Relaxed crystal structures

Bi2IrO5 (Immm), relaxed in r2SCAN+rVV10:
{"group": "Immm", "cell": {"a": 3.226, "b": 3.689, "c": 17.507}, "sites": [["Bi", "4i", 0, 0, 0.3333], ["Ir", "2a", 0, 0, 0], ["O", "2d", 0.5, 0, 0.5], ["O", "4i", 0, 0, 0.2033], ["O", "4j", 0.5, 0, 0.0712]]}

Bi2IrO5 (P21/c), relaxed in r2SCAN+rVV10:
{"group": "P2_1/c", "cell": {"a": 9.344, "b": 5.79, "c": 7.737, "beta": 98.82}, "sites": [["Bi", "4e", 0.8033, 0.7625, 0.4788], ["Bi", "4e", 0.572, 0.2736, 0.3858], ["Ir", "4e", 0.864, 0.2486, 0.2127], ["O", "4e", 0.7366, -0.0255, 0.2255], ["O", "4e", 0.8353, 0.3458, 0.4562], ["O", "4e", 0.6912, 0.4526, 0.1215], ["O", "4e", 1.0289, 1.0433, 0.3057], ["O", "4e", 0.571, 0.6613, 0.4073]]}

Bi2IrO5 (C2/c), relaxed in r2SCAN+rVV10:
{"group": "C2/c", "cell": {"a": 10.945, "b": 5.449, "c": 7.743, "beta": 110.83}, "sites": [["Bi", "8f", 0.1668, 0.4972, 0.3333], ["Ir", "4a", 0, 0, 0], ["O", "4e", 0, 0.0452, 0.25], ["O", "8f", 0.1529, 0.2329, 0.0685], ["O", "8f", 0.1532, 0.2354, 0.5843]]}

Bi2IrO5 (Pbam), relaxed in r2SCAN+rVV10:
{"group": "Pbam", "cell": {"a": 9.405, "b": 7.061, "c": 6.471}, "sites": [["Ir", "4f", 0, 0.5, 0.2566], ["Bi", "4g", 0.1673, 0.0732, 0], ["Bi", "4h", 0.8384, 0.1198, 0.5], ["O", "4e", 0, 0, 0.2636], ["O", "8i", 0.3162, 0.1414, 0.2655], ["O", "4g", 0.075, 0.3553, 0], ["O", "4h", 0.061, 0.346, 0.5]]}

Bi2IrO5 (C2/c), relaxed in r2SCAN+rVV10:
{"group": "C2/c", "cell": {"a": 11.95, "b": 5.225, "c": 7.211, "beta": 102.18}, "sites": [["Bi", "8f", 0.1574, 0.4818, 0.366], ["Ir", "4a", 0, 0, 0], ["O", "4e", 0, 0.1642, 0.25], ["O", "8f", 0.0782, 0.3276, 0.6027], ["O", "8f", 0.1504, 0.1594, 0.0079]]}

Bi2IrO5 (P1), relaxed in r2SCAN+rVV10:
{"group": "P1", "cell": {"a": 7.507, "b": 7.34, "c": 8.456, "alpha": 76.67, "beta": 77.4, "gamma": 89.71}, "sites": [["Ir", "1a", 0, 0, 0], ["Ir", "1a", -0.0016, 0.5135, 0.004], ["Ir", "1a", 0.1381, 0.6692, 0.3372], ["Ir", "1a", 0.6743, 0.677, 0.3092], ["Bi", "1a", 0.4589, 0.0067, 1.0192], ["Bi", "1a", 0.4641, 0.5177, 1.0387], ["Bi", "1a", 0.1353, 0.1821, 0.3136], ["Bi", "1a", 0.6518, 0.1545, 0.3222], ["Bi", "1a", 0.8509, 0.833, 0.6886], ["Bi", "1a", 0.3309, 0.84, 0.6646], ["Bi", "1a", 0.8259, 0.3528, 0.6472], ["Bi", "1a", 0.3368, 0.3409, 0.6641], ["O", "1a", 0.9868, 0.2326, 0.0999], ["O", "1a", 0.4239, 0.6839, 0.2328], ["O", "1a", 0.1349, 0.9167, 0.1829], ["O", "1a", 0.7502, 0.9238, 0.1448], ["O", "1a", 0.1432, 0.5105, 0.1773], ["O", "1a", 0.7539, 0.5211, 0.1443], ["O", "1a", 0.8793, 0.6716, 0.4146], ["O", "1a", 0.1294, 0.8381, 0.5098], ["O", "1a", 0.5786, 0.8468, 0.4606], ["O", "1a", 0.1307, 0.4118, 0.4826], ["O", "1a", 0.5964, 0.4322, 0.4632], ["O", "1a", 0.8627, 0.1297, 0.4568], ["O", "1a", 0.3935, 0.1235, 0.5235], ["O", "1a", 0.0097, 0.7812, 0.9026], ["O", "1a", 0.2517, 0.0586, 0.861], ["O", "1a", 0.9109, 0.091, 0.7847], ["O", "1a", 0.256, 0.5125, 0.8781], ["O", "1a", 0.8619, 0.5211, 0.821], ["O", "1a", 0.5586, 0.2474, 0.8086], ["O", "1a", 0.5394, 0.7952, 0.8856]]}

Bi2IrO5 (P2/c), relaxed in r2SCAN+rVV10:
{"group": "P2/c", "cell": {"a": 8.169, "b": 5.517, "c": 5.615, "beta": 110.22}, "sites": [["Ir", "2e", 0, 0.1472, 0.25], ["Bi", "4g", 0.3111, 0.6949, 0.4542], ["O", "4g", 0.1339, 0.9027, 0.1276], ["O", "4g", 0.1664, 0.4035, 0.2128], ["O", "2f", 0.5, 0.5789, 0.25]]}

Bi2IrO5 (Pm), relaxed in r2SCAN+rVV10:
{"group": "Pm", "cell": {"a": 7.344, "b": 7.296, "c": 16.271, "beta": 90.07}, "sites": [["Bi", "1a", 0, 0, 0], ["Bi", "1a", 0.0145, 0, 0.3272], ["Bi", "1a", 0.4854, 0, 0.3277], ["Bi", "1a", 0.502, 0, 0], ["Bi", "1b", 0.0276, 0.5, 0.6852], ["Bi", "1b", 0.5045, 0.5, 0.6699], ["Bi", "1b", 0.5213, 0.5, 0.3315], ["Bi", "1b", 0.9728, 0.5, 0.3289], ["Bi", "2c", 0.2478, 0.229, 0.5154], ["Bi", "2c", 0.2524, 0.2544, 0.1612], ["Bi", "2c", 0.7482, 0.2515, 0.8377], ["Bi", "2c", 0.7526, 0.2287, 0.5135], ["Ir", "1a", 0.0053, 0, 0.6888], ["Ir", "1a", 0.493, 0, 0.6902], ["Ir", "1b", 0.5013, 0.5, 0.9998], ["Ir", "1b", 0.9997, 0.5, 1], ["Ir", "2c", 0.2505, 0.2498, 0.8452], ["Ir", "2c", 0.7502, 0.2543, 0.1569], ["O", "1a", 0.2479, 0, 0.2304], ["O", "1a", 0.2493, 0, 0.6438], ["O", "1a", 0.2522, 0, 0.0775], ["O", "1a", 0.2526, 0, 0.8968], ["O", "1a", 0.7492, 0, 0.1125], ["O", "1a", 0.7501, 0, 0.3726], ["O", "1a", 0.7498, 0, 0.7361], ["O", "1a", 0.7512, 0, 0.913], ["O", "1b", 0.2429, 0.5, 0.7939], ["O", "1b", 0.2481, 0.5, 0.2844], ["O", "1b", 0.2506, 0.5, 0.0461], ["O", "1b", 0.26, 0.5, 0.5642], ["O", "1b", 0.7268, 0.5, 0.5587], ["O", "1b", 0.7505, 0.5, 0.9518], ["O", "1b", 0.7535, 0.5, 0.201], ["O", "1b", 0.7597, 0.5, 0.7413], ["O", "2c", 0.0174, 0.2975, 0.4313], ["O", "2c", 0.0424, 0.2075, 0.7666], ["O", "2c", 0.044, 0.293, 0.9224], ["O", "2c", 0.458, 0.2048, 0.768], ["O", "2c", 0.4577, 0.294, 0.9222], ["O", "2c", 0.474, 0.2924, 0.4276], ["O", "2c", 0.528, 0.2086, 0.6086], ["O", "2c", 0.5421, 0.2217, 0.2392], ["O", "2c", 0.5454, 0.2911, 0.0783], ["O", "2c", 0.9553, 0.2909, 0.0787], ["O", "2c", 0.9568, 0.2225, 0.241], ["O", "2c", 0.9729, 0.2124, 0.6078]]}

Bi2IrO5 (P1), relaxed in r2SCAN+rVV10:
{"group": "P1", "cell": {"a": 7.314, "b": 7.361, "c": 18.588, "alpha": 88.48, "beta": 89.75, "gamma": 119.76}, "sites": [["Ir", "1a", 0.5, 0.5, 0], ["Ir", "1a", 0.5012, 0.001, -0.0005], ["Ir", "1a", 0.0022, 0.5007, -0.0001], ["Ir", "1a", 0.3244, 0.6512, 0.1562], ["Ir", "1a", 0.1476, 0.8006, 0.3137], ["Ir", "1a", 0.1469, 0.2997, 0.3134], ["Ir", "1a", 0.6479, 0.801, 0.3144], ["Ir", "1a", -0.0244, -0.0436, 0.4694], ["Bi", "1a", -0.0103, -0.0145, -0.0043], ["Bi", "1a", 0.8204, 0.1467, 0.1595], ["Bi", "1a", 0.8264, 0.6498, 0.1564], ["Bi", "1a", 0.3243, 0.1522, 0.1581], ["Bi", "1a", 0.6565, 0.3256, 0.3215], ["Bi", "1a", 0.5039, 0.4901, 0.4926], ["Bi", "1a", 0.4483, -0.0515, 0.4687], ["Bi", "1a", -0.0141, 0.432, 0.4851], ["Bi", "1a", 0.2711, 0.537, 0.6648], ["Bi", "1a", 0.7616, 0.0797, 0.6424], ["Bi", "1a", 0.8187, 0.6366, 0.6568], ["Bi", "1a", 0.317, 0.0756, 0.6439], ["Bi", "1a", 0.6812, 0.3563, 0.8265], ["Bi", "1a", 0.1894, 0.8734, 0.8234], ["Bi", "1a", 0.1924, 0.379, 0.848], ["Bi", "1a", 0.6894, 0.8731, 0.8211], ["O", "1a", 0.8035, 0.1953, 0.023], ["O", "1a", 0.8024, 0.6038, 0.025], ["O", "1a", 0.3935, 0.1957, 0.0236], ["O", "1a", 0.1972, 0.8059, 0.9764], ["O", "1a", 0.2001, 0.3978, 0.9721], ["O", "1a", 0.6112, 0.806, 0.9759], ["O", "1a", 0.4685, 0.5194, 0.1048], ["O", "1a", 0.4655, 0.931, 0.1039], ["O", "1a", 0.0504, 0.5203, 0.1046], ["O", "1a", 0.5132, 0.4693, 0.8924], ["O", "1a", 0.5427, 0.0785, 0.8934], ["O", "1a", 0.9612, 0.4711, 0.8922], ["O", "1a", -0.0068, -0.0111, 0.1175], ["O", "1a", 0.0262, 0.054, 0.874], ["O", "1a", 0.4513, 0.4947, 0.3369], ["O", "1a", 0.4482, 0.9035, 0.3404], ["O", "1a", 0.0364, 0.4945, 0.3377], ["O", "1a", 0.8466, 0.1065, 0.2894], ["O", "1a", 0.8438, 0.6938, 0.2902], ["O", "1a", 0.2555, 0.1058, 0.2894], ["O", "1a", 0.1114, 0.8186, 0.4188], ["O", "1a", 0.1012, 0.2258, 0.4161], ["O", "1a", 0.704, 0.8161, 0.4194], ["O", "1a", 0.1825, 0.7839, 0.2087], ["O", "1a", 0.1843, 0.3696, 0.2084], ["O", "1a", 0.5972, 0.7871, 0.2093], ["O", "1a", 0.6564, 0.3174, 0.2039], ["O", "1a", 0.6608, 0.3142, 0.4553], ["O", "1a", 0.8375, 0.0937, 0.5211], ["O", "1a", 0.8318, 0.6894, 0.5328], ["O", "1a", 0.2537, 0.0839, 0.5204], ["O", "1a", 0.4896, 0.4095, 0.6103], ["O", "1a", 0.3727, 0.7082, 0.5633], ["O", "1a", -0.0584, 0.4131, 0.6075], ["O", "1a", 0.1819, 0.7499, 0.7096], ["O", "1a", -0.0026, -0.0058, 0.6493], ["O", "1a", 0.5859, 0.7449, 0.7061], ["O", "1a", 0.8451, 0.1699, 0.7598], ["O", "1a", 0.8705, 0.7329, 0.7922], ["O", "1a", 0.3281, 0.1694, 0.7605]]}

Bi2IrO5 (C2/m), relaxed in r2SCAN+rVV10:
{"group": "C2/m", "cell": {"a": 18.267, "b": 3.834, "c": 6.666, "beta": 110.89}, "sites": [["Ir", "4i", 0.0767, 0, 0.9274], ["Bi", "4i", 0.2409, 0, 0.7497], ["Bi", "4i", 0.4307, 0, 0.5881], ["O", "4i", 0.5748, 0, 0.9354], ["O", "4i", 0.0468, 0, 0.1949], ["O", "4i", 0.1946, 0, 0.0539], ["O", "4i", 0.0999, 0, 0.6516], ["O", "4i", 0.3099, 0, 0.5017]]}

Bi2IrO5 (Pc), relaxed in r2SCAN+rVV10:
{"group": "Pc", "cell": {"a": 5.431, "b": 10.957, "c": 7.414, "beta": 90.59}, "sites": [["Bi", "2a", 0, 0.0018, 0], ["Bi", "2a", 0.0695, 0.3372, 0.1222], ["Bi", "2a", 0.5387, 0.173, 0.8096], ["Bi", "2a", 0.5411, 0.452, 0.5056], ["Ir", "2a", 0.0459, 0.2969, 0.6328], ["Ir", "2a", 0.5621, 0.2006, 0.2978], ["O", "2a", 0.1489, 0.4577, 0.5412], ["O", "2a", 0.2377, 0.323, 0.858], ["O", "2a", 0.2526, 0.1534, 0.183], ["O", "2a", 0.3894, 0.2541, 0.5274], ["O", "2a", 0.4599, 0.3733, 0.2094], ["O", "2a", 0.6357, 0.0396, 0.4063], ["O", "2a", 0.7365, 0.3497, 0.7583], ["O", "2a", 0.7642, 0.1643, 0.0768], ["O", "2a", 0.8599, 0.2654, 0.4126], ["O", "2a", 0.9386, 0.1301, 0.7288]]}

Bi2IrO5 (C2/m), relaxed in r2SCAN+rVV10:
{"group": "I2/m", "cell": {"a": 9.321, "b": 6.23, "c": 8.012, "beta": 92.23}, "sites": [["Ir", "4h", 0.5, 0.2507, 0], ["Bi", "4i", 0.1469, 0, 0.1727], ["Bi", "4i", 0.1633, 0.5, 0.9043], ["O", "4g", 0, 0.2763, 0], ["O", "8j", 0.3043, 0.2719, 1.0933], ["O", "4i", 0.545, 0, 0.1461], ["O", "4i", 0.5514, 0.5, 0.1539]]}

Bi2IrO5 (C2/c), relaxed in r2SCAN:
{"group": "C2/c", "cell": {"a": 10.998, "b": 5.487, "c": 7.75, "beta": 110.76}, "sites": [["Bi", "8f", 0.1681, 0.4978, 0.3339], ["Ir", "4a", 0, 0, 0], ["O", "4e", 0, 0.0467, 0.25], ["O", "8f", 0.1525, 0.2318, 0.0676], ["O", "8f", 0.153, 0.2343, 0.5849]]}

Bi2IrO5 (Immm), relaxed in r2SCAN+rVV10:
{"group": "Immm", "cell": {"a": 3.876, "b": 5.453, "c": 10.231}, "sites": [["Bi", "4i", 0, 0, 0.3327], ["Ir", "2a", 0, 0, 0], ["O", "2b", 0, 0.5, 0.5], ["O", "8l", 0, 0.2344, 0.1535]]}

Bi2IrO5 (C2/c), relaxed in r2SCAN:
{"group": "C2/c", "cell": {"a": 12.686, "b": 5.586, "c": 7.385, "beta": 124.34}, "sites": [["Bi", "8f", 0.1512, 0.5017, 0.0048], ["Ir", "4a", 0, 0, 0], ["O", "4e", 0, 0.8556, 0.25], ["O", "8f", 0.0537, 0.3286, 0.1413], ["O", "8f", 0.1747, 0.1336, 0.6333]]}
